Relaxed point defects in Na4TeO5 (P-1)

Each is one defect in a periodic cell, named by the atoms that it adds and removes. Nearby atoms may have rearranged, and its site needn't be the most stable one. Unless it was free, the lattice is the bulk crystal's, which may come from another functional.

Na in place of one Te atom (Na41O50Te9, charge -4, atomic moments summing to 0.8 μB), loosely relaxed in r2SCAN+rVV10:
100
Lattice="7.4498 6.4339 5.0915 3.4967 -3.1833 10.467 8.4522 -7.9562 -0.2032" pbc="T T T"
Na 2.287 -1.051 1.011
Na 4.264 -3.675 1.476
O 7.802 -4.91 1.662
Na 3.194 1.768 2.01
O 9.948 -7.487 2.174
Na 5.062 -0.757 2.512
Na 6.983 -3.333 2.902
O 8.995 -2.11 3.001
O 3.388 -2.183 3.128
Na 8.872 -5.911 3.337
O 10.68 -4.231 3.381
O 4.997 -4.301 3.551
Na 6.076 2.069 3.553
Na 7.813 -0.438 3.969
O 9.86 0.672 4.013
Na 2.236 -0.415 4.164
O 4.315 0.635 4.167
O 11.328 -1.665 4.412
Te 9.779 -3.008 4.495
Te 6.983 4.955 4.543
O 13.831 -4.12 4.554
O 5.733 -1.696 4.562
Te 4.141 -3.03 4.663
O 8.177 -3.951 4.841
Na 11.78 -5.473 4.899
Na 6.108 -5.49 5.071
Na 8.798 2.406 5.077
O 12.25 0.875 5.261
O 9.37 -7.076 5.367
O 14.598 -1.684 5.469
O 6.695 0.833 5.462
Te 10.677 -0.104 5.575
O 9.111 -1.433 5.694
Te 5.069 -0.105 5.744
O 3.495 -1.452 5.821
Na 12.696 -2.731 6.035
O 10.6 -3.792 6.057
O 7.792 4.089 6.117
O 4.953 -3.804 6.214
Na 6.988 -2.685 6.316
O 12.636 -6.751 6.597
Na 8.774 -5.228 6.621
O 9.795 1.158 6.704
Na 6.02 2.765 6.681
Na 13.658 0.053 6.94
O 11.478 -0.963 7.095
Na 10.566 -7.708 7.183
O 5.823 -0.97 7.263
Na 15.503 -2.249 7.447
Na 7.79 0.252 7.459
Na 9.708 -2.367 7.677
Na 11.627 -4.973 8.023
Na 3.945 -2.317 7.95
O 13.603 -3.724 8.117
Na 8.789 3.211 8.106
Na 5.82 -4.921 8.243
O 7.9 -3.737 8.262
O 9.592 -5.827 8.655
Na 10.66 0.553 8.74
O 6.863 2.147 8.733
Na 13.298 -7.525 8.754
O 11.374 -8.657 8.908
Na 12.419 -1.998 9.072
O 14.44 -0.899 9.155
Na 6.586 -2.066 9.342
O 8.865 -0.925 9.273
Te 14.392 -4.577 9.648
O 4.608 -3.598 9.644
O 15.935 -3.223 9.56
O 10.295 -3.27 9.679
Te 8.696 -4.6 9.785
O 12.787 -5.523 9.937
O 9.979 2.445 10.033
O 7.121 -5.608 10.08
Na 10.565 -7.18 10.3
Na 7.66 0.767 10.392
O 11.238 -0.734 10.569
Te 15.241 -1.648 10.71
O 5.878 -0.493 10.668
Na 12.403 -9.653 10.795
O 13.677 -2.992 10.814
Te 9.627 -1.699 10.847
O 8.06 -3.024 10.932
O 15.19 -5.306 11.22
O 9.493 -5.344 11.345
Na 17.249 -4.24 11.342
Na 11.575 -4.335 11.414
Na 13.248 -6.971 11.744
O 14.346 -0.38 11.84
Na 10.579 1.164 11.87
O 8.777 -0.45 11.979
O 15.993 -2.504 12.238
O 10.408 -2.591 12.37
Na 12.363 -1.328 12.514
Na 14.287 -3.941 12.843
Na 16.17 -6.558 13.138
O 9.643 2.562 13.414
Na 15.234 -1.053 13.889
O 11.314 0.368 13.877
Na 17.126 -3.581 14.335

Te in place of one O atom (Na40O49Te11, charge +2), loosely relaxed in r2SCAN+rVV10:
100
Lattice="7.4498 6.4339 5.0915 3.4967 -3.1833 10.467 8.4522 -7.9562 -0.2032" pbc="T T T"
Na 2.487 -1.077 0.976
Na 4.069 -3.567 1.449
O 7.97 -5.295 1.493
O 9.784 -7.354 1.827
Na 3.242 1.8 2.119
Na 5.062 -0.773 2.522
Na 6.967 -3.263 3.022
O 9.003 -2.176 2.953
O 3.248 -2.149 3.131
O 10.739 -4.242 3.362
Na 9.097 -5.779 3.464
O 4.963 -4.267 3.522
Na 6.046 2.094 3.551
Na 7.785 -0.456 3.935
O 9.817 0.651 3.951
Na 2.251 -0.351 4.186
O 4.242 0.683 4.158
O 11.353 -1.658 4.383
Te 9.817 -3.009 4.489
O 5.653 -1.697 4.537
Te 7.037 4.944 4.501
O 13.883 -3.973 4.636
Te 4.075 -3.01 4.649
O 8.24 -4.018 4.772
Na 11.89 -5.37 4.952
Na 8.838 2.394 4.959
O 12.199 0.944 5.159
O 9.409 -7.089 5.413
O 6.648 0.842 5.411
O 14.862 -1.497 5.522
Te 10.643 -0.079 5.513
O 9.103 -1.448 5.639
Te 5.034 -0.096 5.716
O 3.438 -1.422 5.827
Na 12.7 -2.559 6.02
O 7.909 4.086 5.968
O 10.651 -3.762 6.051
O 4.874 -3.782 6.207
Na 6.957 -2.759 6.225
O 12.621 -6.753 6.628
Na 8.779 -5.195 6.624
O 9.76 1.177 6.646
Na 6.089 2.723 6.618
O 11.463 -0.887 7.03
Na 13.186 0.807 7.026
O 5.799 -0.962 7.243
Na 7.865 0.015 7.195
Na 10.674 -7.781 7.316
Na 16.215 -2.803 7.526
Na 9.689 -2.363 7.661
Na 4.04 -2.354 7.831
Na 11.541 -4.962 7.903
Na 8.939 2.784 8.021
Na 5.888 -4.86 8.19
O 7.913 -3.752 8.25
O 13.81 -3.203 8.231
Te 14.251 -1.223 8.449
Na 13.407 -7.406 8.672
O 9.596 -5.886 8.661
Na 10.609 0.464 8.712
O 6.812 2.314 8.708
Na 6.707 -2.019 9.244
O 11.564 -8.911 9.266
O 8.777 -0.934 9.299
Na 12.061 -2.392 9.458
O 10.196 -3.314 9.72
O 12.809 -5.322 9.796
Te 8.679 -4.632 9.771
Te 14.501 -4.53 9.803
O 4.637 -3.298 9.807
O 16.063 -3.299 9.763
O 7.072 -5.594 10.034
O 9.951 2.397 10.013
Na 10.411 -7.23 10.293
Na 7.758 0.835 10.319
Na 13.007 0.739 10.374
O 11.15 -0.746 10.609
O 5.504 -0.698 10.713
Te 12.395 -9.699 10.803
Te 9.522 -1.702 10.891
Te 15.363 -1.702 10.939
O 7.983 -3.038 10.963
O 13.763 -3.049 10.954
O 15.192 -5.429 11.292
O 9.442 -5.423 11.353
Na 17.33 -4.298 11.389
Na 11.488 -4.381 11.486
Na 13.324 -6.817 11.789
O 14.34 -0.398 11.842
Na 10.484 1.164 11.847
O 8.668 -0.414 11.99
O 10.336 -2.58 12.389
O 16.111 -2.529 12.426
Na 12.321 -1.384 12.552
Na 14.268 -3.971 12.912
Na 16.195 -6.498 13.189
O 9.717 2.649 13.486
O 11.384 0.512 13.803
Na 15.128 -0.994 13.909
Na 16.986 -3.614 14.339

Te in place of one O atom (Na40O49Te11, charge +4), loosely relaxed in r2SCAN+rVV10:
100
Lattice="7.4498 6.4339 5.0915 3.4967 -3.1833 10.467 8.4522 -7.9562 -0.2032" pbc="T T T"
Na 2.351 -1.575 0.795
Na 4.283 -3.729 1.405
O 9.684 -7.315 1.892
Na 3.231 2.292 2.169
Na 3.372 -0.077 2.329
Na 5.529 -0.98 2.52
Te 7.16 -3.424 2.875
O 9.089 -2.238 2.896
O 3.483 -2.2 3.091
O 10.683 -4.317 3.357
O 5.299 -4.264 3.505
Na 6 2.017 3.549
Na 8.858 -5.954 3.565
Na 7.85 -0.471 3.97
O 9.924 0.598 4.005
O 4.213 0.583 4.198
O 11.427 -1.745 4.355
Na 2.086 -0.645 4.371
Te 9.926 -3.001 4.486
Te 6.97 4.806 4.511
O 13.807 -4.03 4.603
O 8.135 -3.95 4.606
Te 4.196 -3.019 4.691
O 5.705 -1.673 4.677
Na 11.533 -5.682 5.037
Na 8.605 2.161 5.08
O 12.354 0.818 5.297
O 9.42 -7.124 5.363
O 6.641 0.835 5.444
O 14.897 -1.442 5.52
O 9.163 -1.52 5.586
Te 10.736 -0.101 5.573
Te 5.048 -0.124 5.784
O 3.473 -1.544 5.855
O 10.521 -3.876 6.029
Na 12.664 -2.788 6.14
O 7.766 4.126 6.096
O 5.008 -3.875 6.178
Na 7.038 -2.723 6.321
Na 8.733 -5.288 6.61
O 12.581 -6.841 6.675
O 9.83 1.136 6.69
Na 5.973 2.701 6.712
O 11.482 -1.032 7.063
Na 13.501 0.047 7.167
Na 10.565 -7.736 7.271
O 5.822 -0.993 7.308
Na 7.822 0.189 7.385
Na 15.38 -2.403 7.553
Na 9.716 -2.379 7.668
Na 4.114 -2.454 7.803
Na 11.668 -4.945 8.013
Na 6.023 -5.079 8.116
O 13.641 -3.774 8.115
Na 8.873 3.014 8.086
O 7.973 -3.788 8.231
O 9.706 -5.9 8.581
Na 13.524 -7.449 8.683
Na 10.644 0.441 8.705
O 6.894 2.075 8.724
Na 12.429 -2.094 9.117
O 14.493 -0.928 9.146
Na 6.868 -2.057 9.241
O 8.852 -0.96 9.304
O 11.613 -8.915 9.416
Te 14.445 -4.626 9.633
O 15.99 -3.275 9.558
Te 8.806 -4.667 9.712
O 10.331 -3.297 9.668
O 4.759 -3.408 9.79
O 12.844 -5.613 9.935
O 10.097 2.359 9.942
O 7.258 -5.701 10.001
Na 10.834 -6.982 10.175
Na 13.203 0.62 10.265
Na 8.049 0.952 10.308
O 11.264 -0.753 10.567
Te 12.574 -9.942 10.652
Te 15.278 -1.696 10.734
O 5.566 -0.806 10.737
O 13.752 -3.06 10.801
Te 9.663 -1.727 10.859
O 8.12 -3.136 10.966
O 15.26 -5.392 11.204
O 9.643 -5.452 11.262
Na 17.288 -4.285 11.277
Na 11.686 -4.214 11.312
Na 13.539 -6.765 11.717
O 14.377 -0.455 11.851
Na 10.629 1.113 11.85
O 8.766 -0.459 11.969
O 16.093 -2.56 12.245
O 10.453 -2.58 12.386
Na 12.425 -1.431 12.517
Na 14.348 -3.925 12.813
Na 16.187 -6.363 13.219
O 9.795 2.624 13.516
Na 15.259 -1.114 13.887
O 11.428 0.426 13.898
Na 17.023 -3.584 14.276

Te in place of one O atom (Na40O49Te11, charge +6), loosely relaxed in r2SCAN+rVV10:
100
Lattice="7.4498 6.4339 5.0915 3.4967 -3.1833 10.467 8.4522 -7.9562 -0.2032" pbc="T T T"
Na 2.36 -1.64 0.802
Na 4.301 -3.752 1.498
O 6.512 -2.623 1.505
O 9.677 -7.288 1.898
Na 3.204 2.353 2.221
Na 3.36 -0.036 2.29
Na 5.504 -0.955 2.516
Te 7.276 -3.712 2.822
O 8.751 -2.308 2.947
O 3.52 -2.187 3.068
O 10.549 -4.259 3.349
O 5.487 -4.181 3.503
Na 5.993 2.037 3.544
Na 8.93 -6.036 3.615
Na 7.828 -0.42 3.967
O 9.927 0.602 3.988
O 4.219 0.602 4.169
O 11.335 -1.757 4.319
Na 2.101 -0.64 4.363
Te 6.968 4.795 4.493
O 13.793 -4.023 4.58
Te 9.838 -2.997 4.561
O 5.773 -1.665 4.603
O 8.071 -3.95 4.707
Te 4.252 -2.956 4.681
Na 11.519 -5.662 5.039
Na 8.568 2.144 5.071
O 12.387 0.828 5.28
O 9.457 -7.138 5.407
O 6.652 0.876 5.423
O 14.943 -1.462 5.494
O 9.123 -1.488 5.599
Te 10.745 -0.08 5.554
O 3.516 -1.513 5.832
Te 5.067 -0.083 5.757
O 10.496 -3.873 6.067
Na 12.633 -2.844 6.136
O 7.767 4.114 6.071
O 5.027 -3.849 6.155
Na 7.009 -2.648 6.277
O 12.59 -6.813 6.648
Na 8.723 -5.31 6.582
O 9.861 1.164 6.671
Na 5.972 2.717 6.721
O 11.486 -1.027 7.026
Na 13.566 -0.175 7.092
Na 10.628 -7.795 7.246
O 5.819 -0.956 7.278
Na 7.805 0.262 7.369
Na 15.415 -2.425 7.547
Na 9.742 -2.322 7.648
Na 4.135 -2.458 7.778
Na 5.941 -5.053 8.046
Na 11.707 -4.99 8.04
O 7.87 -3.713 8.099
O 13.654 -3.749 8.111
Na 8.874 3.023 8.102
Na 13.461 -7.424 8.695
O 9.703 -5.808 8.683
Na 10.626 0.442 8.69
O 6.901 2.088 8.728
Na 12.471 -2.087 9.124
Na 6.828 -1.952 9.169
O 14.53 -0.914 9.154
O 8.864 -0.988 9.309
O 11.61 -8.878 9.5
Te 8.715 -4.48 9.543
Te 14.454 -4.608 9.632
O 16.007 -3.266 9.572
O 10.306 -3.34 9.666
O 4.827 -3.414 9.761
O 12.854 -5.574 9.931
O 10.178 2.372 9.89
O 7.424 -5.684 10.103
Na 10.314 -7.249 10.232
Na 13.237 0.641 10.265
Na 7.979 0.924 10.314
O 11.281 -0.735 10.55
Te 12.626 -9.964 10.631
O 5.611 -0.815 10.731
O 13.763 -3.032 10.81
Te 15.299 -1.696 10.753
O 8.132 -3.193 10.928
Te 9.687 -1.671 10.877
O 15.255 -5.383 11.216
Na 11.669 -4.264 11.312
Na 17.297 -4.293 11.251
Na 13.512 -6.758 11.656
Na 10.627 1.148 11.827
O 14.399 -0.434 11.86
O 8.748 -0.456 11.972
O 16.107 -2.555 12.274
O 10.445 -2.586 12.352
Na 12.448 -1.443 12.48
Na 14.345 -3.922 12.797
Na 16.154 -6.319 13.229
O 9.816 2.626 13.498
Na 15.193 -1.118 13.877
O 11.421 0.411 13.876
Na 17.036 -3.625 14.246

Te in place of one O atom (Na40O49Te11, charge -2), loosely relaxed in r2SCAN+rVV10:
100
Lattice="7.4498 6.4339 5.0915 3.4967 -3.1833 10.467 8.4522 -7.9562 -0.2032" pbc="T T T"
Na 2.396 -1.14 1.068
O 8.18 -5.121 1.345
Na 3.985 -3.588 1.484
Na 5.999 -5.252 1.678
O 9.717 -7.378 1.845
Na 3.23 1.742 2.193
Na 5.06 -0.805 2.526
Na 7.031 -3.225 2.985
O 9.018 -2.178 2.957
O 3.245 -2.109 3.128
O 10.716 -4.264 3.404
Na 8.991 -5.78 3.462
O 5.024 -4.119 3.489
Na 6.032 2.117 3.564
Na 7.767 -0.441 3.902
O 9.763 0.667 3.947
Na 2.047 -0.448 4.146
O 4.203 0.683 4.143
O 11.312 -1.646 4.383
Te 9.817 -2.984 4.503
O 5.678 -1.627 4.537
Te 7.023 4.961 4.489
O 13.86 -3.933 4.634
Te 4.074 -2.971 4.638
O 8.216 -3.956 4.829
Na 11.643 -5.509 5.032
Na 8.684 2.353 4.994
O 12.123 0.928 5.19
Na 6.27 -5.129 5.325
O 14.872 -1.438 5.445
O 6.633 0.883 5.402
O 9.573 -6.955 5.483
Te 10.559 -0.049 5.537
O 9.019 -1.436 5.618
Te 5.029 -0.081 5.695
O 3.435 -1.41 5.801
O 7.852 4.148 6.017
O 10.624 -3.724 6.079
O 4.91 -3.7 6.209
Na 12.733 -2.509 6.23
Na 7.019 -2.601 6.256
O 12.609 -6.794 6.623
Na 8.867 -5.161 6.682
O 9.696 1.244 6.661
Na 6.011 2.727 6.695
O 11.28 -0.913 7.025
O 5.802 -0.968 7.211
Na 10.705 -7.827 7.308
Na 7.781 0.238 7.392
Na 15.483 -2.596 7.452
Na 9.667 -2.34 7.694
Na 4.015 -2.374 7.803
Na 11.651 -5.038 7.939
O 13.566 -3.909 8.079
Na 5.92 -4.956 8.216
Na 8.744 2.978 8.183
O 7.926 -3.772 8.283
Na 13.477 -7.521 8.648
Te 13.958 -0.64 8.601
O 9.633 -5.875 8.692
O 6.772 1.899 8.726
Na 10.829 0.471 8.755
O 11.644 -8.938 9.212
Na 6.727 -2.101 9.241
Na 12.168 -2.494 9.319
O 8.76 -0.987 9.342
O 15.986 -3.602 9.402
Te 14.384 -4.696 9.652
Te 8.698 -4.662 9.808
O 4.674 -3.331 9.779
O 10.201 -3.342 9.753
O 12.775 -5.765 9.881
O 10.007 2.387 10.014
O 7.086 -5.597 10.091
Na 10.904 -6.959 10.166
Na 7.696 0.732 10.385
O 11.135 -0.81 10.63
O 5.634 -0.815 10.694
Te 12.457 -9.689 10.779
O 13.526 -3.385 10.826
Te 9.537 -1.735 10.927
O 7.998 -3.092 10.995
Te 15.41 -1.556 10.951
O 15.204 -5.496 11.245
Na 17.163 -4.285 11.265
O 9.484 -5.483 11.379
Na 11.596 -4.402 11.436
Na 13.443 -6.829 11.791
Na 10.579 1.14 11.813
O 8.658 -0.467 12.036
O 14.469 -0.195 12.015
Na 12.482 -1.468 12.347
O 10.331 -2.629 12.435
O 16.234 -2.494 12.52
Na 14.34 -3.947 12.808
Na 16.165 -6.465 13.2
O 9.724 2.64 13.441
O 11.375 0.497 13.83
Na 15.21 -1.006 13.942
Na 16.996 -3.57 14.343

Te in place of one O atom (Na40O49Te11, charge -4), loosely relaxed in r2SCAN+rVV10:
100
Lattice="7.4498 6.4339 5.0915 3.4967 -3.1833 10.467 8.4522 -7.9562 -0.2032" pbc="T T T"
Na 2.398 -1.142 1.053
O 8.024 -5.335 1.427
Na 4.262 -3.591 1.496
O 9.704 -7.422 1.813
Na 3.196 1.846 2.223
Na 4.812 -0.665 2.411
Na 7.035 -3.797 2.648
O 8.88 -2.422 2.667
O 3.158 -2.223 2.899
O 10.672 -4.466 3.312
Na 8.91 -6.057 3.446
O 4.935 -4.595 3.456
Na 5.898 2.118 3.594
O 10.104 0.906 3.944
Te 6.543 -1.627 4.213
Na 2.249 -0.563 4.167
O 4.13 0.759 4.172
Na 8.082 0.49 4.319
Te 9.632 -3.213 4.409
O 11.627 -1.343 4.401
Te 6.969 4.937 4.53
O 13.799 -3.919 4.63
Te 4.054 -3.28 4.573
O 8.126 -4.394 4.675
Na 6.102 -5.564 5.095
Na 11.553 -5.582 5.059
Na 9.232 2.76 5.074
O 9.428 -7.181 5.339
O 12.456 1.065 5.363
O 14.805 -1.43 5.491
Te 10.828 0.011 5.563
O 6.488 1.163 5.631
O 9.205 -0.943 5.82
Te 4.956 -0.017 5.832
Na 12.489 -2.69 6.032
O 3.346 -1.118 6.101
O 7.779 4.213 6.098
O 10.605 -3.987 6.193
O 4.943 -4.117 6.338
Na 6.899 -2.945 6.527
Na 8.832 -5.312 6.614
O 12.583 -6.646 6.749
O 9.968 1.392 6.653
Na 5.895 2.875 6.762
O 11.585 -0.918 7.123
Na 13.505 0.132 7.195
Na 7.859 0.226 7.236
Na 10.637 -7.748 7.261
O 5.83 -0.922 7.386
Na 15.388 -2.374 7.539
Na 9.743 -2.334 7.536
Na 4.078 -2.425 7.743
Na 11.592 -4.918 8.041
Na 8.789 2.961 8.021
Na 5.9 -5.041 8.142
O 7.942 -3.784 8.221
O 13.591 -3.699 8.186
Na 10.593 0.44 8.639
Na 13.425 -7.435 8.697
O 9.609 -5.918 8.663
O 6.788 2.122 8.771
Na 12.389 -2 9.083
O 11.617 -8.931 9.229
Na 6.749 -1.993 9.219
O 14.486 -0.972 9.161
O 8.789 -0.938 9.248
O 15.936 -3.279 9.592
Te 8.72 -4.617 9.74
Te 14.357 -4.595 9.695
O 10.267 -3.279 9.659
O 4.617 -3.348 9.791
O 7.103 -5.57 10.011
O 12.758 -5.564 9.965
O 9.827 2.167 9.958
Na 10.48 -7.219 10.31
Na 7.898 0.933 10.329
O 11.195 -0.736 10.524
Te 15.289 -1.703 10.742
O 5.556 -0.797 10.708
Te 12.417 -9.739 10.762
Te 9.582 -1.676 10.818
O 8.01 -3.027 10.862
O 13.7 -3.017 10.861
O 15.179 -5.36 11.249
Na 17.331 -4.235 11.242
O 9.47 -5.369 11.301
Na 11.466 -4.342 11.538
Na 13.412 -6.902 11.728
O 14.405 -0.43 11.841
O 8.664 -0.43 11.935
Na 10.554 1.093 11.861
O 16.073 -2.556 12.26
O 10.331 -2.497 12.352
Na 12.419 -1.404 12.376
Na 14.174 -3.97 12.919
Na 16.006 -6.284 13.351
O 9.715 2.623 13.468
Na 15.314 -1.031 13.872
O 11.349 0.435 13.933
Na 17.013 -3.521 14.275

Te in place of one O atom (Na40O49Te11, charge +3, atomic moments summing to 0.8 μB), loosely relaxed in r2SCAN+rVV10:
100
Lattice="7.4498 6.4339 5.0915 3.4967 -3.1833 10.467 8.4522 -7.9562 -0.2032" pbc="T T T"
Na 2.289 -1.461 0.775
Na 4.274 -3.719 1.408
O 9.819 -7.439 1.913
Na 3.213 2.232 2.17
Na 3.454 -0.122 2.327
Na 5.569 -0.99 2.531
Te 7.149 -3.437 2.89
O 9.094 -2.24 2.9
O 3.506 -2.213 3.098
O 10.684 -4.323 3.357
Na 8.892 -5.998 3.523
O 5.303 -4.27 3.521
Na 6.027 2.037 3.554
Na 7.86 -0.475 3.975
O 9.921 0.602 4.004
O 4.24 0.586 4.195
Na 2.084 -0.611 4.32
O 11.42 -1.743 4.356
Te 9.925 -3.007 4.484
Te 6.944 4.866 4.542
O 13.808 -4.067 4.583
O 8.142 -3.962 4.616
Te 4.194 -3.016 4.705
O 5.711 -1.675 4.69
Na 11.573 -5.659 5.026
Na 8.614 2.204 5.076
O 12.347 0.825 5.291
O 9.427 -7.127 5.374
O 6.659 0.827 5.444
O 14.757 -1.558 5.504
O 9.164 -1.524 5.59
Te 10.736 -0.102 5.572
O 3.467 -1.536 5.847
Te 5.059 -0.122 5.785
O 10.529 -3.874 6.031
Na 12.701 -2.768 6.113
O 7.758 4.1 6.1
O 5.006 -3.874 6.19
Na 7.038 -2.72 6.329
Na 8.738 -5.296 6.61
O 12.589 -6.832 6.666
O 9.828 1.133 6.686
Na 5.984 2.703 6.699
O 11.487 -1.025 7.063
Na 13.553 0.007 7.108
Na 10.589 -7.784 7.291
O 5.829 -0.992 7.304
Na 7.821 0.196 7.392
Na 15.423 -2.412 7.534
Na 9.721 -2.38 7.667
Na 4.079 -2.431 7.843
Na 11.673 -4.955 8.009
Na 5.99 -5.039 8.14
O 13.647 -3.775 8.115
Na 8.866 3.036 8.069
O 7.97 -3.783 8.234
O 9.693 -5.9 8.584
Na 13.488 -7.473 8.683
Na 10.637 0.454 8.708
O 6.894 2.072 8.725
Na 12.444 -2.087 9.105
O 14.505 -0.929 9.144
O 11.615 -8.91 9.267
Na 6.824 -2.059 9.27
O 8.857 -0.966 9.3
Te 14.445 -4.628 9.632
O 15.993 -3.278 9.563
Te 8.803 -4.662 9.715
O 10.344 -3.298 9.662
O 4.643 -3.331 9.849
O 12.84 -5.61 9.935
O 10.096 2.359 9.943
O 7.239 -5.669 10.025
Na 10.819 -7.019 10.172
Na 13.208 0.621 10.265
Na 7.974 0.896 10.326
O 11.268 -0.747 10.563
Te 15.284 -1.698 10.735
O 5.599 -0.781 10.723
Te 12.494 -9.805 10.754
O 13.75 -3.056 10.8
Te 9.673 -1.729 10.853
O 8.147 -3.134 10.961
O 15.251 -5.391 11.207
O 9.646 -5.453 11.257
Na 17.289 -4.292 11.287
Na 11.692 -4.216 11.314
Na 13.532 -6.778 11.714
O 14.38 -0.45 11.848
Na 10.605 1.126 11.87
O 8.765 -0.482 11.97
O 16.082 -2.561 12.248
O 10.473 -2.578 12.381
Na 12.426 -1.399 12.525
Na 14.349 -3.927 12.814
Na 16.189 -6.399 13.225
O 9.752 2.607 13.484
Na 15.257 -1.103 13.889
O 11.428 0.482 13.913
Na 17.039 -3.59 14.266

Te in place of one O atom (Na40O49Te11, charge +1, atomic moments summing to 0.7 μB), loosely relaxed in r2SCAN+rVV10:
100
Lattice="7.4498 6.4339 5.0915 3.4967 -3.1833 10.467 8.4522 -7.9562 -0.2032" pbc="T T T"
Na 2.457 -1.11 1.03
O 8.073 -5.2 1.422
Na 4.058 -3.576 1.448
O 9.747 -7.365 1.833
Na 5.859 -5.444 1.783
Na 3.256 1.748 2.145
Na 5.085 -0.793 2.52
Na 7.004 -3.266 3.046
O 9.017 -2.177 2.974
O 3.292 -2.146 3.115
O 10.755 -4.244 3.385
Na 9.102 -5.774 3.463
O 4.997 -4.243 3.529
Na 6.044 2.101 3.563
Na 7.777 -0.463 3.964
O 9.786 0.646 3.958
Na 2.184 -0.408 4.125
O 4.225 0.68 4.148
O 11.354 -1.656 4.397
Te 9.836 -3.002 4.51
O 5.676 -1.68 4.537
Te 7.037 4.958 4.499
O 13.884 -3.95 4.644
Te 4.096 -2.994 4.644
O 8.258 -4.004 4.799
Na 11.897 -5.362 4.971
Na 8.804 2.391 4.982
O 12.166 0.936 5.128
O 9.39 -7.145 5.388
O 6.629 0.868 5.416
O 14.872 -1.46 5.495
Te 10.624 -0.069 5.524
O 9.099 -1.443 5.661
Te 5.024 -0.096 5.706
O 3.435 -1.416 5.806
O 7.899 4.117 5.994
O 10.666 -3.753 6.071
Na 12.738 -2.531 6.12
O 4.879 -3.738 6.227
Na 6.985 -2.727 6.237
O 12.603 -6.771 6.624
Na 8.789 -5.237 6.615
O 9.751 1.203 6.657
Na 6.047 2.741 6.673
O 11.452 -0.862 7.038
O 5.802 -0.963 7.227
Na 10.642 -7.792 7.267
Na 7.821 0.146 7.287
Na 15.767 -2.645 7.421
Na 9.694 -2.354 7.674
Na 4.024 -2.345 7.818
Na 11.622 -4.952 7.919
Na 8.867 2.917 8.076
Na 5.885 -4.839 8.238
O 13.674 -3.631 8.191
O 7.929 -3.769 8.254
Na 13.439 -7.46 8.649
Te 14.11 -0.847 8.584
O 9.623 -5.878 8.653
Na 10.641 0.485 8.719
O 6.812 2.113 8.731
O 11.608 -8.909 9.237
Na 6.735 -2.053 9.233
O 8.785 -0.95 9.317
Na 12.092 -2.421 9.401
Te 14.416 -4.626 9.706
O 10.213 -3.321 9.733
O 15.985 -3.325 9.655
Te 8.701 -4.645 9.777
O 4.655 -3.309 9.792
O 12.77 -5.54 9.913
O 7.087 -5.596 10.045
O 9.98 2.408 10.003
Na 10.799 -6.989 10.219
Na 7.679 0.752 10.36
Na 13.003 0.805 10.494
O 11.152 -0.76 10.626
O 5.572 -0.746 10.698
Te 12.426 -9.686 10.786
O 13.729 -3.105 10.907
Te 15.325 -1.762 10.881
Te 9.535 -1.717 10.903
O 7.997 -3.06 10.972
O 15.189 -5.428 11.248
O 9.475 -5.445 11.35
Na 17.271 -4.314 11.319
Na 11.536 -4.356 11.508
Na 13.388 -6.827 11.808
Na 10.468 1.165 11.846
O 14.349 -0.456 11.862
O 8.671 -0.435 12.008
O 10.337 -2.59 12.411
O 16.102 -2.583 12.368
Na 12.337 -1.405 12.549
Na 14.278 -3.978 12.889
Na 16.187 -6.472 13.199
O 9.718 2.653 13.474
O 11.383 0.515 13.812
Na 15.175 -0.999 13.887
Na 16.999 -3.576 14.323
